Relaxed structures: P6/mmm YB2(11-20) on Fd-3m HfMo2(100)

4 cells of YB2(11-20) on 3 of HfMo2(100), with [0001] along [001]; the film is strained by −1.0% and −2.4% in the plane and +0.6% along its normal. The learned potential PET-MAD placed the film on the substrate, for up to three pairs of terminations. DFT then relaxed up to 6 Å on each side of the interface, with the rest of the substrate held and the rest of the film rigid, and the same atoms of each slab alone.

The interface (56 B, 21 Hf, 42 Mo and 28 Y atoms), relaxed in r2SCAN+rVV10:
147
Lattice="5.3282 5.3282 0 -10.6565 5.3282 0 0 0 38.4" pbc="T T F"
Hf -5.304 2.668 7.325
Hf 0.024 2.668 7.325
Hf -5.304 7.996 7.325
Mo -7.985 4.07 8.07
Mo -2.657 4.07 8.07
Mo 2.671 4.07 8.07
Mo -7.994 6.585 8.069
Mo -2.666 6.585 8.069
Mo 2.662 6.585 8.069
Hf -10.647 5.331 8.993
Hf -5.319 5.331 8.993
Hf 0.009 5.331 8.993
Mo -3.992 2.664 9.913
Mo -1.323 2.664 9.908
Mo 1.336 2.664 9.913
Mo -6.651 7.992 9.908
Mo -3.992 7.993 9.913
Mo -1.323 7.992 9.908
Hf -7.989 5.329 10.83
Hf -2.661 5.329 10.83
Hf 2.667 5.329 10.83
Mo 0.001 1.327 11.769
Mo -5.327 3.995 11.768
Mo 0.001 3.995 11.768
Mo -5.327 6.656 11.769
Mo 0.001 6.656 11.769
Mo -5.327 9.323 11.768
Hf -2.664 2.664 12.702
Hf 2.664 2.664 12.702
Hf -2.664 7.992 12.702
Mo -9.324 5.328 13.644
Mo -6.66 5.328 13.644
Mo -3.996 5.328 13.644
Mo -1.332 5.328 13.644
Mo 1.332 5.328 13.644
Mo 3.996 5.328 13.644
Hf -0.004 2.656 14.596
Hf -5.335 8.002 14.575
Hf 0.024 7.979 14.582
Mo -7.987 4.04 15.485
Mo -2.646 3.985 15.505
Mo 2.672 3.998 15.527
Mo -8.007 6.683 15.536
Mo -2.627 6.684 15.501
Mo 2.656 6.636 15.592
Hf -5.295 5.316 16.405
Hf -0.054 0.026 16.517
Hf 0.034 5.291 16.46
Mo -3.969 8 17.298
Mo -1.236 7.964 17.343
Mo -3.966 2.652 17.447
Mo -6.638 7.979 17.447
Mo 1.334 2.638 17.465
Mo -1.351 2.671 17.451
Hf -2.63 5.413 18.221
Hf -7.936 5.353 18.275
Hf 2.59 5.255 18.567
Mo -5.485 4.085 19.069
Mo -5.386 9.34 19.102
Mo 0.218 3.794 19.249
Mo -4.985 6.506 19.27
Mo -0.656 1.434 19.627
Mo -2.638 8.218 19.711
Y -0.327 6.32 20.577
Y -3.011 3.498 20.71
Y -7.258 7.649 20.737
B -7.036 4.801 20.879
B 2.506 6.186 20.948
B -3.081 6.373 20.895
B 3.758 4.977 21.032
B -5.851 3.498 21.123
B -4.452 7.712 21.1
B 0.76 2.293 21.227
Y -9.596 5.011 21.195
B -0.449 3.491 21.283
Y 1.604 4.318 22.539
Y -5.081 5.589 22.477
B 1.609 6.934 22.532
B -5.066 2.893 22.572
B -1.137 4.293 22.626
B -2.426 5.587 22.551
B -6.388 9.558 22.627
Y -1.113 1.57 22.719
B 1.595 1.681 22.689
B -7.684 5.64 22.674
B -5.093 8.248 22.682
Y -2.421 8.238 22.652
Y -3.095 3.608 24.214
Y -0.413 6.26 24.204
B 0.931 2.304 24.296
B -5.733 3.604 24.266
B -0.417 3.628 24.305
Y -9.731 4.938 24.281
B -7.036 4.943 24.26
B 3.565 4.916 24.294
B 2.241 6.248 24.287
B -3.107 6.257 24.253
Y -7.067 7.611 24.259
B -4.42 7.583 24.273
Y -1.077 1.604 25.919
B 1.591 1.6 25.92
B -5.069 2.932 25.92
B -1.081 4.273 25.918
Y 1.587 4.268 25.919
B 4.255 4.264 25.92
B -7.742 5.605 25.918
Y -5.073 5.6 25.919
B -2.405 5.596 25.92
B 1.583 6.937 25.918
B -5.078 8.269 25.918
Y -2.409 8.264 25.919
B 0.915 2.276 27.537
B -5.746 3.608 27.537
B -0.406 3.597 27.54
B -7.066 4.929 27.54
B 3.579 4.94 27.537
B -3.082 6.272 27.537
B 2.258 6.261 27.54
B -4.402 7.593 27.54
Y -3.074 3.602 27.617
Y -9.734 4.934 27.617
Y -0.41 6.266 27.617
Y -7.07 7.598 27.617
Y -1.076 1.602 29.191
Y 1.588 4.267 29.191
Y -5.072 5.599 29.191
Y -2.408 8.263 29.191
B -5.047 2.909 29.294
B -1.104 4.293 29.289
B -7.765 5.625 29.289
B -2.383 5.573 29.294
B -9.043 6.905 29.294
B 1.56 6.957 29.289
B -5.101 8.289 29.289
B -6.379 9.569 29.294
B 0.849 2.345 30.668
B -0.335 3.529 30.665
B -5.811 3.677 30.668
B -6.996 4.861 30.665
B 3.513 5.009 30.668
B 2.329 6.193 30.665
B -3.147 6.341 30.668
B -4.332 7.525 30.665
Y -3.072 3.602 31.118
Y -9.732 4.934 31.118
Y -0.408 6.266 31.118
Y -7.068 7.599 31.118

The strained slab of P6/mmm YB2(11-20) alone (56 B and 28 Y atoms), relaxed in r2SCAN+rVV10:
84
Lattice="5.3282 5.3282 0 -10.6565 5.3282 0 0 0 24" pbc="T T F"
Y -3.054 3.591 6.818
Y -9.714 4.923 6.818
Y -0.39 6.255 6.818
Y -7.05 7.587 6.818
B 0.858 2.339 7.259
B -0.308 3.51 7.258
B -5.802 3.671 7.259
B -6.968 4.842 7.258
B 3.522 5.003 7.259
B 2.356 6.174 7.258
B -3.138 6.335 7.259
B -4.304 7.506 7.258
B -5.028 2.904 8.632
B -1.081 4.278 8.633
B -7.742 5.609 8.633
B -2.363 5.568 8.632
B -9.024 6.9 8.633
B 1.582 6.942 8.633
B -5.078 8.274 8.632
B -6.36 9.564 8.632
Y -1.057 1.593 8.732
Y 1.607 4.257 8.732
Y -5.053 5.589 8.733
Y -2.389 8.253 8.733
Y -3.055 3.591 10.297
Y -9.716 4.923 10.297
Y -0.391 6.255 10.297
Y -7.051 7.588 10.297
B 0.931 2.265 10.381
B -5.729 3.597 10.381
B -0.382 3.585 10.381
B -7.042 4.917 10.381
B 3.595 4.929 10.381
B 2.282 6.249 10.381
B -3.065 6.261 10.381
B -4.378 7.581 10.381
Y -1.057 1.593 11.999
B -5.05 2.921 12.001
B -1.061 4.262 11.998
Y 1.607 4.257 11.999
B -7.722 5.594 11.998
Y -5.053 5.589 11.999
B -2.385 5.585 12.001
B -9.046 6.917 12.001
B 1.603 6.926 11.998
B -5.057 8.258 11.998
Y -2.389 8.253 11.999
B -6.382 9.581 12.001
B 0.935 2.265 13.617
B -5.726 3.597 13.617
B -0.386 3.586 13.62
B -7.046 4.918 13.62
B 3.599 4.929 13.617
B 2.278 6.25 13.62
B -3.062 6.261 13.617
B -4.382 7.582 13.62
Y -3.054 3.591 13.697
Y -9.714 4.923 13.697
Y -0.39 6.255 13.697
Y -7.05 7.587 13.697
Y -1.056 1.591 15.271
Y 1.608 4.255 15.271
Y -5.052 5.587 15.271
Y -2.388 8.252 15.271
B -5.027 2.897 15.375
B -1.084 4.282 15.369
B -7.745 5.614 15.369
B -2.363 5.561 15.375
B -9.023 6.894 15.375
B 1.58 6.946 15.369
B -5.081 8.278 15.369
B -6.359 9.558 15.375
B 0.869 2.333 16.748
B -0.316 3.518 16.746
B -5.791 3.665 16.748
B -6.976 4.85 16.746
B 3.533 4.997 16.748
B 2.349 6.182 16.746
B -3.127 6.33 16.748
B -4.312 7.514 16.746
Y -3.052 3.591 17.199
Y -9.712 4.923 17.199
Y -0.388 6.255 17.199
Y -7.048 7.587 17.199

The interface (56 B, 21 Hf, 42 Mo and 28 Y atoms), relaxed in r2SCAN+rVV10:
147
Lattice="5.3282 5.3282 0 -10.6565 5.3282 0 0 0 38.4" pbc="T T F"
Mo -2.67 1.357 7.08
Mo -7.998 6.685 7.08
Mo -2.67 6.685 7.08
Hf 0.003 0.067 7.85
Hf -5.325 5.395 7.85
Hf 0.003 5.395 7.85
Mo -1.339 2.65 8.59
Mo -3.985 2.651 8.594
Mo 1.343 2.651 8.594
Mo -6.667 7.978 8.59
Mo -3.985 7.979 8.594
Mo -1.339 7.978 8.59
Hf -7.989 5.337 9.562
Hf -2.661 5.337 9.562
Hf 2.667 5.337 9.562
Mo 0.002 1.338 10.523
Mo -5.326 3.992 10.451
Mo 0.002 3.992 10.451
Mo -5.327 6.666 10.523
Mo 0.002 6.666 10.523
Mo -5.326 9.32 10.451
Hf -2.665 2.675 11.431
Hf 2.663 2.676 11.431
Hf -2.665 8.004 11.431
Mo -9.324 5.328 12.358
Mo -6.66 5.328 12.358
Mo -3.996 5.328 12.358
Mo -1.332 5.328 12.358
Mo 1.332 5.328 12.358
Mo 3.996 5.328 12.358
Hf -5.328 2.664 13.3
Hf 0 2.664 13.3
Hf -5.328 7.992 13.3
Mo -7.997 4.015 14.233
Mo -2.662 3.988 14.213
Mo 2.678 6.64 14.239
Mo -2.665 6.669 14.215
Mo 2.666 3.968 14.254
Mo -7.994 6.663 14.275
Hf -5.334 5.341 15.194
Hf 0.022 5.314 15.166
Hf -5.336 10.633 15.201
Mo -1.319 2.635 16.09
Mo -4 2.679 16.092
Mo -3.987 7.987 16.078
Mo -1.286 8.033 16.075
Mo 1.35 2.657 16.182
Mo -6.671 7.96 16.22
Hf -2.659 5.354 16.931
Hf 2.672 5.293 17.03
Hf -7.994 5.283 17.116
Mo 0.047 6.536 17.869
Mo -0.116 1.332 18.017
Mo -0.039 4.006 17.996
Mo -5.272 6.547 18.046
Mo -5.398 9.225 18.032
Mo -5.211 4.14 18.211
Hf -2.674 2.813 18.749
Hf -2.526 7.959 18.677
Hf -7.914 7.67 19.224
Mo -9.676 5.361 19.738
Mo -1.706 5.379 19.697
Mo 0.181 7.599 20.078
Y 2.498 5.609 20.811
Y -0.203 3.002 21.015
Y -6.903 4.599 20.985
Y -4.37 7.109 21.01
B -4.205 4.22 21.075
B -2.972 2.988 21.228
B -1.645 7.134 21.331
B -0.329 5.781 21.398
B -7.029 7.162 21.431
B -0.162 0.383 21.523
B 2.416 3.079 21.452
B -4.214 9.742 21.61
B -2.262 2.365 22.809
Y -2.324 5.043 22.79
B -4.958 5.105 22.814
B -6.263 6.435 22.841
B -0.934 1.075 22.876
B 1.707 3.767 22.874
B 0.367 5.073 22.878
Y -8.911 6.435 22.944
B -2.301 7.737 22.887
Y 0.4 7.748 22.887
Y -6.274 9.076 22.925
B -3.581 9.038 22.966
B -2.943 3.078 24.523
Y -0.286 3.081 24.483
Y -6.927 4.415 24.49
B -4.263 4.407 24.508
B -0.29 5.738 24.526
Y 2.387 5.749 24.48
Y -4.274 7.063 24.494
B -1.611 7.059 24.524
B -0.284 0.416 24.574
B 2.382 3.1 24.575
B -6.922 7.084 24.569
B -4.264 9.723 24.588
B -0.947 1.088 26.181
B -2.272 2.41 26.183
B 1.717 3.752 26.181
B -4.944 5.084 26.181
Y -2.275 5.078 26.182
B 0.393 5.074 26.183
Y -8.935 6.41 26.182
B -6.268 6.407 26.183
B -2.28 7.748 26.181
Y 0.389 7.742 26.182
Y -6.271 9.075 26.182
B -3.604 9.071 26.183
B -0.272 0.411 27.803
B -2.948 3.086 27.8
B 2.392 3.075 27.803
B -4.268 4.407 27.803
B -0.284 5.75 27.8
B -6.944 7.083 27.8
B -1.604 7.072 27.803
B -4.28 9.747 27.8
Y -0.276 3.08 27.88
Y -6.936 4.412 27.88
Y 2.388 5.744 27.88
Y -4.272 7.076 27.88
Y -2.274 5.077 29.454
Y -8.934 6.409 29.454
Y 0.39 7.741 29.454
Y -6.27 9.073 29.454
B -0.971 1.107 29.552
B -2.249 2.387 29.557
B 1.693 3.771 29.552
B -4.967 5.103 29.552
B 0.415 5.051 29.557
B -6.245 6.383 29.557
B -2.303 7.767 29.552
B -3.581 9.047 29.557
B -0.202 0.343 30.928
B 2.462 3.007 30.928
B -3.013 3.155 30.931
B -4.198 4.339 30.928
B -0.349 5.819 30.931
B -1.534 7.003 30.928
B -7.01 7.151 30.931
B -4.345 9.815 30.931
Y -0.274 3.081 31.381
Y -6.934 4.413 31.381
Y 2.39 5.745 31.381
Y -4.27 7.077 31.381

The interface (56 B, 21 Hf, 42 Mo and 28 Y atoms), relaxed in r2SCAN+rVV10:
147
Lattice="5.3282 5.3282 0 -10.6565 5.3282 0 0 0 38.4" pbc="T T F"
Mo -7.984 4.164 7.399
Mo -2.656 4.164 7.399
Mo 2.672 4.164 7.399
Mo -7.984 6.458 7.42
Mo -2.656 6.458 7.42
Mo 2.673 6.458 7.42
Hf -10.646 5.33 8.274
Hf -5.318 5.33 8.274
Hf 0.011 5.33 8.274
Mo -3.995 2.67 9.13
Mo -1.319 2.666 9.132
Mo 1.333 2.67 9.13
Mo -6.647 7.994 9.132
Mo -3.995 7.999 9.13
Mo -1.319 7.994 9.132
Hf -7.987 5.327 10.116
Hf -2.658 5.327 10.116
Hf 2.67 5.327 10.116
Mo 0.003 1.328 11.008
Mo -5.325 3.996 11.014
Mo 0.003 3.996 11.014
Mo -5.325 6.657 11.008
Mo 0.003 6.657 11.008
Mo -5.325 9.324 11.014
Hf -2.664 2.665 11.957
Hf 2.665 2.665 11.957
Hf -2.664 7.994 11.957
Mo -9.324 5.328 12.893
Mo -6.66 5.328 12.893
Mo -3.996 5.328 12.893
Mo -1.332 5.328 12.893
Mo 1.332 5.328 12.893
Mo 3.996 5.328 12.893
Hf -5.328 2.664 13.835
Hf 0 2.664 13.835
Hf -5.328 7.992 13.835
Mo -2.674 3.936 14.683
Mo -2.652 6.742 14.675
Mo -8.047 4.033 14.821
Mo 2.68 3.976 14.812
Mo 2.714 6.623 14.784
Mo -8.005 6.664 14.835
Hf 0.083 5.297 15.606
Hf -5.386 5.359 15.706
Hf 5.317 5.32 15.802
Mo -4.01 2.706 16.582
Mo -1.305 8.041 16.631
Mo 1.297 2.642 16.711
Mo -1.34 2.63 16.753
Mo -6.627 7.979 16.792
Mo -4.02 8.019 16.789
Hf -2.55 5.395 17.056
Hf 2.696 5.296 17.639
Hf -8.104 5.363 17.738
Mo -0.315 4.07 18.422
Mo 0.41 6.566 18.362
Mo -4.93 6.432 18.454
Mo -5.872 4.049 18.682
Mo -5.712 9.472 18.849
Mo 0.146 1.224 18.873
Hf -3.391 3.961 19.241
Hf 2.512 2.75 19.416
Hf -1.884 6.824 19.424
B 0.312 7.677 20.421
Y -3.588 8.798 20.736
Y -2.141 1.947 20.768
B -6.325 3.384 20.932
Y 0.566 4.873 20.919
Y -6.205 6.075 20.887
B -8.837 6.256 20.912
B 0.533 2.123 20.989
B 3.183 4.565 21.001
B -3.446 6.063 21.048
B -6.241 8.714 21.044
B -2.167 4.768 21.1
Y -0.147 0.076 22.466
B -0.176 2.75 22.532
Y -4.194 3.984 22.46
B -6.87 4.064 22.514
B -8.171 5.389 22.527
Y -1.447 6.756 22.549
Y 2.492 2.725 22.602
B -1.491 4.074 22.58
B 2.545 5.404 22.6
B -4.16 6.697 22.562
B -5.479 8.049 22.564
B 1.285 6.666 22.746
B 0.518 2.046 24.221
Y -2.117 2.078 24.201
B -6.156 3.385 24.201
B -2.159 4.734 24.208
Y 0.509 4.706 24.208
B 3.217 4.725 24.223
B -8.839 6.047 24.207
Y -6.148 6.046 24.191
B -3.479 6.037 24.201
B 0.544 7.381 24.222
B -6.139 8.728 24.221
Y -3.494 8.709 24.182
B -0.155 2.728 25.86
Y 2.514 2.723 25.861
B -6.815 4.061 25.86
Y -4.147 4.055 25.861
B -1.479 4.051 25.863
B -8.139 5.383 25.863
B 2.509 5.393 25.86
Y 5.178 5.387 25.861
B -4.151 6.725 25.86
Y -1.482 6.719 25.861
B 1.185 6.716 25.863
B -5.475 8.048 25.863
B 0.521 2.052 27.482
B -6.14 3.384 27.482
B -2.155 4.727 27.479
B 3.185 4.716 27.482
B -3.475 6.048 27.482
B -8.815 6.059 27.479
B 0.509 7.391 27.479
B -6.151 8.724 27.479
Y -2.148 2.057 27.559
Y 0.516 4.721 27.559
Y -6.144 6.053 27.559
Y -3.48 8.717 27.559
Y 2.514 2.722 29.133
Y -4.146 4.054 29.133
Y 5.179 5.386 29.133
Y -1.482 6.718 29.133
B -0.178 2.748 29.231
B -1.456 4.028 29.236
B -6.838 4.08 29.231
B -8.117 5.36 29.236
B 2.486 5.412 29.231
B -4.174 6.744 29.231
B 1.208 6.692 29.236
B -5.453 8.024 29.236
B 0.591 1.984 30.608
B -6.069 3.316 30.608
B 3.255 4.648 30.608
B -2.221 4.796 30.61
B -3.405 5.98 30.608
B -8.881 6.128 30.61
B 0.443 7.46 30.61
B -6.217 8.792 30.61
Y -2.145 2.058 31.061
Y 0.519 4.722 31.061
Y -6.141 6.054 31.061
Y -3.477 8.718 31.061
